Relaxed structures from a DFT study of a vacancy of B in BN (F-43m)

They can include metastable forms, forms that only their symmetry keeps from distorting, and reference structures, such as a clean host or a free molecule. Many lattices were held, and may come from another functional. Learned potentials proposed many of the starting structures, and made any amorphous part.

A supercell with the defect (107 B and 108 N atoms, net moment 3 μB), relaxed in HSE06:
215
Lattice="0 10.8294 0 -10.8294 0 0 0 0 10.8294" pbc="T T T"
B -7.222 0 0
B -3.608 0 0
B -5.415 1.805 0
B -1.802 1.802 0.006
B -3.612 3.612 0.001
B 0 3.607 0
B -9.025 5.415 0
B -5.415 5.415 0
B -1.805 5.415 0
B -7.217 7.217 0.001
B 0 7.222 0
B -9.028 9.027 0.006
B -5.415 9.025 0
N -6.317 0.903 0.902
N -2.707 0.902 0.902
N -8.114 2.715 0.905
N -4.513 2.708 0.903
N -0.902 2.707 0.902
N -9.927 4.512 0.902
N -6.316 4.513 0.903
N -2.708 4.513 0.903
N -8.122 6.317 0.903
N -4.514 6.316 0.903
N -0.903 6.317 0.902
N -9.927 8.123 0.902
N -6.317 8.122 0.903
N -2.715 8.114 0.905
N -8.123 9.927 0.902
N -4.512 9.927 0.902
N -9.849 0.98 0.98
N -0.981 9.848 0.981
B -5.415 0 1.805
B -1.802 0.006 1.802
B -7.217 1.806 1.806
B -3.609 1.805 1.805
B -0.006 1.802 1.802
B -9.023 3.612 1.806
B -5.414 3.61 1.805
B -1.805 3.609 1.804
B -7.219 5.415 1.805
B -3.61 5.414 1.805
B 0 5.415 1.805
B -9.025 7.22 1.805
B -5.415 7.219 1.805
B -1.806 7.217 1.806
B -10.823 9.027 1.802
B -7.22 9.025 1.805
B -3.612 9.023 1.806
B -9.028 10.823 1.802
N -8.114 0.905 2.715
N -4.513 0.903 2.708
N -0.902 0.902 2.706
N -9.925 2.715 2.715
N -6.316 2.709 2.708
N -2.707 2.707 2.707
N -8.121 4.514 2.708
N -4.512 4.512 2.708
N -0.903 4.513 2.708
N -9.927 6.317 2.708
N -6.317 6.317 2.708
N -2.708 6.316 2.708
N -8.122 8.122 2.707
N -4.514 8.121 2.708
N -0.905 8.114 2.715
N -9.927 9.927 2.706
N -6.317 9.927 2.708
N -2.715 9.925 2.715
B -3.613 0.001 3.612
B 0 0 3.607
B -9.023 1.806 3.612
B -5.414 1.805 3.61
B -1.805 1.805 3.609
B -7.219 3.61 3.61
B -3.61 3.61 3.61
B -0.001 3.612 3.612
B -9.024 5.415 3.61
B -5.415 5.415 3.61
B -1.805 5.414 3.61
B -10.828 7.217 3.612
B -7.22 7.22 3.61
B -3.61 7.219 3.61
B -9.025 9.025 3.609
B -5.415 9.024 3.61
B -1.806 9.023 3.612
B -7.217 10.828 3.612
N -9.927 0.903 4.512
N -6.316 0.903 4.513
N -2.708 0.903 4.513
N -8.121 2.709 4.514
N -4.512 2.708 4.512
N -0.903 2.708 4.512
N -9.926 4.513 4.513
N -6.317 4.513 4.512
N -2.708 4.512 4.512
N -8.122 6.317 4.512
N -4.513 6.317 4.512
N -0.903 6.316 4.513
N -9.926 8.122 4.513
N -6.317 8.122 4.512
N -2.708 8.121 4.514
N -8.122 9.927 4.512
N -4.514 9.926 4.513
N -0.903 9.927 4.512
B -9.025 0 5.415
B -5.415 0 5.414
B -1.805 0 5.415
B -7.219 1.805 5.415
B -3.61 1.805 5.414
B 0 1.805 5.415
B -9.024 3.61 5.415
B -5.415 3.61 5.414
B -1.805 3.61 5.414
B -7.219 5.415 5.415
B -3.61 5.415 5.414
B 0 5.415 5.414
B -9.024 7.219 5.414
B -5.415 7.219 5.414
B -1.805 7.219 5.415
B -7.219 9.024 5.414
B -3.61 9.024 5.415
B 0 9.025 5.415
N -8.122 0.903 6.317
N -4.514 0.903 6.316
N -0.903 0.903 6.317
N -9.927 2.708 6.317
N -6.317 2.708 6.317
N -2.709 2.709 6.315
N -8.122 4.512 6.317
N -4.513 4.513 6.317
N -0.903 4.513 6.316
N -9.926 6.316 6.316
N -6.317 6.317 6.317
N -2.708 6.317 6.317
N -8.121 8.121 6.315
N -4.512 8.122 6.317
N -0.903 8.122 6.317
N -9.927 9.927 6.317
N -6.316 9.926 6.316
N -2.708 9.927 6.317
B -7.217 0.001 7.217
B 0 0 7.222
B -9.025 1.805 7.22
B -5.415 1.805 7.219
B -1.806 1.806 7.217
B -10.828 3.612 7.217
B -7.22 3.61 7.22
B -3.61 3.61 7.219
B -9.024 5.414 7.219
B -5.415 5.415 7.219
B -1.805 5.415 7.219
B -7.219 7.219 7.219
B -3.61 7.22 7.219
B -0.001 7.217 7.217
B -9.023 9.023 7.217
B -5.414 9.024 7.219
B -1.805 9.025 7.22
B -3.612 10.828 7.217
N -9.927 0.902 8.123
N -6.317 0.903 8.122
N -2.715 0.905 8.114
N -8.122 2.707 8.122
N -4.514 2.709 8.121
N -0.905 2.715 8.114
N -9.927 4.513 8.122
N -6.317 4.512 8.122
N -2.709 4.514 8.121
N -8.121 6.316 8.121
N -4.512 6.317 8.121
N -0.903 6.317 8.122
N -9.925 8.114 8.114
N -6.316 8.121 8.121
N -2.707 8.122 8.122
N -8.114 9.925 8.114
N -4.513 9.927 8.122
N -0.902 9.927 8.123
B -9.028 0.006 9.027
B -5.415 0 9.024
B -10.823 1.802 9.027
B -7.22 1.805 9.025
B -3.612 1.806 9.023
B -9.025 3.609 9.025
B -5.415 3.61 9.024
B -1.806 3.612 9.023
B -7.219 5.414 9.024
B -3.61 5.415 9.024
B 0 5.415 9.024
B -9.023 7.217 9.023
B -5.414 7.219 9.024
B -1.805 7.22 9.024
B -7.217 9.023 9.023
B -3.609 9.025 9.024
B -0.006 9.027 9.027
B -1.802 10.823 9.027
N -0.98 0.98 9.849
N -9.849 9.849 9.849
N -8.123 0.902 9.927
N -4.512 0.903 9.927
N -9.927 2.706 9.927
N -6.317 2.708 9.926
N -2.715 2.715 9.924
N -8.122 4.513 9.926
N -4.514 4.513 9.926
N -0.903 4.512 9.927
N -9.927 6.317 9.927
N -6.316 6.316 9.926
N -2.708 6.317 9.926
N -8.114 8.114 9.924
N -4.513 8.122 9.926
N -0.902 8.123 9.927
N -6.317 9.927 9.927
N -2.707 9.927 9.927
B -9.028 1.802 10.823
B -7.217 3.612 10.828
B -3.613 7.217 10.828
B -1.802 9.027 10.823

A supercell with the defect (107 B and 108 N atoms, net moment 1 μB), relaxed in HSE06:
215
Lattice="0 10.8294 0 -10.8294 0 0 0 0 10.8294" pbc="T T T"
B -3.607 0 0
B -5.414 1.805 -0.001
B -1.794 1.799 0.002
B -3.611 3.611 0
B -9.024 5.415 -0.001
B -5.415 5.414 -0.001
B -1.805 5.414 -0.001
B -7.218 7.218 0
B 0 7.222 0
B -9.03 9.035 0.002
B -5.416 9.025 -0.001
N -6.317 0.903 0.902
N -2.705 0.901 0.902
N -8.112 2.717 0.903
N -4.512 2.708 0.902
N -0.901 2.707 0.901
N -9.926 4.513 0.902
N -6.315 4.514 0.902
N -2.707 4.512 0.902
N -8.122 6.318 0.902
N -4.514 6.315 0.903
N -0.903 6.317 0.903
N -9.929 8.124 0.903
N -6.317 8.122 0.902
N -2.72 8.109 0.907
N -8.122 9.928 0.901
N -4.512 9.926 0.903
N -9.854 0.975 0.965
N -1.02 9.809 1.02
B -5.416 0.001 1.805
B -1.815 0.011 1.815
B -7.218 1.807 1.805
B -3.609 1.806 1.804
B -0.002 1.799 1.793
B -9.022 3.612 1.805
B -5.414 3.61 1.805
B -1.803 3.609 1.803
B -7.219 5.415 1.805
B -3.611 5.412 1.805
B 0.001 5.414 1.805
B -9.023 7.22 1.804
B -5.417 7.218 1.805
B -1.808 7.211 1.808
B -10.818 9.014 1.815
B -7.22 9.026 1.803
B -3.618 9.021 1.808
B -9.03 10.827 1.793
N -8.115 0.905 2.713
N -4.513 0.903 2.708
N -0.903 0.9 2.705
N -9.924 2.714 2.713
N -6.315 2.709 2.708
N -2.707 2.707 2.707
N -8.12 4.514 2.708
N -4.512 4.512 2.707
N -0.903 4.512 2.707
N -9.926 6.317 2.708
N -6.317 6.317 2.708
N -2.709 6.314 2.709
N -8.122 8.122 2.707
N -4.515 8.12 2.709
N -0.907 8.109 2.72
N -9.929 9.927 2.705
N -6.317 9.927 2.707
N -2.72 9.922 2.72
B -7.218 0 3.611
B -3.616 0.003 3.616
B 0 0 3.607
B -9.023 1.806 3.61
B -5.415 1.806 3.61
B -1.804 1.806 3.609
B -7.219 3.61 3.61
B -3.61 3.61 3.61
B 0 3.611 3.611
B -9.023 5.414 3.61
B -5.415 5.414 3.61
B -1.805 5.412 3.611
B -10.826 7.213 3.616
B -7.22 7.22 3.61
B -3.612 7.218 3.611
B -9.024 9.025 3.609
B -5.417 9.024 3.611
B -1.808 9.021 3.618
N -9.927 0.902 4.51
N -6.316 0.903 4.513
N -2.708 0.903 4.513
N -8.121 2.709 4.513
N -4.512 2.708 4.512
N -0.903 2.707 4.512
N -9.926 4.513 4.513
N -6.317 4.513 4.512
N -2.708 4.512 4.512
N -8.121 6.317 4.512
N -4.513 6.317 4.513
N -0.903 6.315 4.514
N -9.926 8.121 4.513
N -6.317 8.122 4.512
N -2.709 8.12 4.515
N -8.122 9.927 4.512
N -4.514 9.926 4.514
N -0.903 9.926 4.512
B -9.024 0 5.414
B -5.415 0.001 5.415
B -1.805 0.001 5.416
B -7.219 1.806 5.415
B -3.61 1.806 5.415
B 0 1.805 5.414
B -9.024 3.61 5.415
B -5.415 3.61 5.415
B -1.805 3.61 5.414
B -7.219 5.415 5.415
B -3.61 5.414 5.415
B 0.001 5.414 5.415
B -9.023 7.219 5.415
B -5.415 7.219 5.415
B -1.805 7.218 5.417
B -7.219 9.024 5.414
B -3.611 9.024 5.417
B 0.001 9.025 5.416
N -8.121 0.903 6.316
N -4.513 0.903 6.316
N -0.902 0.903 6.316
N -9.926 2.708 6.316
N -6.317 2.708 6.317
N -2.708 2.709 6.315
N -8.121 4.512 6.317
N -4.512 4.513 6.317
N -0.903 4.514 6.315
N -9.926 6.316 6.316
N -6.317 6.317 6.317
N -2.708 6.317 6.317
N -8.121 8.121 6.315
N -4.512 8.122 6.317
N -0.902 8.122 6.317
N -9.926 9.927 6.316
N -6.315 9.927 6.315
N -2.707 9.927 6.317
B -10.828 0.002 7.222
B -7.216 0.001 7.216
B -3.611 0 7.218
B -9.025 1.805 7.22
B -5.415 1.806 7.219
B -1.805 1.807 7.218
B -10.828 3.613 7.216
B -7.22 3.61 7.22
B -3.61 3.61 7.219
B -9.024 5.414 7.219
B -5.415 5.415 7.219
B -1.805 5.415 7.219
B -7.219 7.219 7.219
B -3.61 7.22 7.219
B 0 7.218 7.218
B -9.022 9.024 7.217
B -5.414 9.024 7.219
B -1.803 9.026 7.22
N -9.926 0.903 8.121
N -6.316 0.903 8.121
N -2.713 0.905 8.115
N -8.122 2.708 8.121
N -4.513 2.709 8.121
N -0.904 2.717 8.112
N -9.926 4.514 8.121
N -6.317 4.512 8.121
N -2.708 4.514 8.12
N -8.121 6.316 8.121
N -4.512 6.317 8.121
N -0.903 6.318 8.122
N -9.924 8.116 8.115
N -6.315 8.121 8.12
N -2.707 8.122 8.122
N -8.112 9.926 8.112
N -4.512 9.927 8.122
N -0.901 9.928 8.122
B -9.028 0.004 9.028
B -5.414 0 9.024
B -10.825 1.801 9.028
B -7.22 1.805 9.025
B -3.61 1.806 9.023
B -9.025 3.609 9.025
B -5.415 3.61 9.024
B -1.805 3.612 9.022
B -7.219 5.415 9.024
B -3.61 5.415 9.023
B 0 5.415 9.024
B -9.023 7.219 9.023
B -5.415 7.219 9.023
B -1.805 7.22 9.023
B -7.218 9.024 9.022
B -3.609 9.025 9.023
B -0.002 9.035 9.03
B -1.794 10.827 9.03
N -8.121 0.903 9.926
N -4.511 0.902 9.927
N -0.965 0.975 9.854
N -9.926 2.708 9.926
N -6.316 2.708 9.926
N -2.713 2.714 9.924
N -8.121 4.514 9.926
N -4.513 4.513 9.926
N -0.902 4.513 9.926
N -9.927 6.319 9.927
N -6.316 6.316 9.926
N -2.708 6.317 9.926
N -8.115 8.116 9.924
N -4.513 8.121 9.926
N -0.903 8.124 9.929
N -9.853 9.863 9.853
N -6.317 9.927 9.926
N -2.705 9.927 9.929
B -7.222 0.002 10.828
B -9.028 1.801 10.825
B -10.828 3.607 10.828
B -7.217 3.613 10.828
B -3.616 7.213 10.826
B -1.815 9.014 10.818
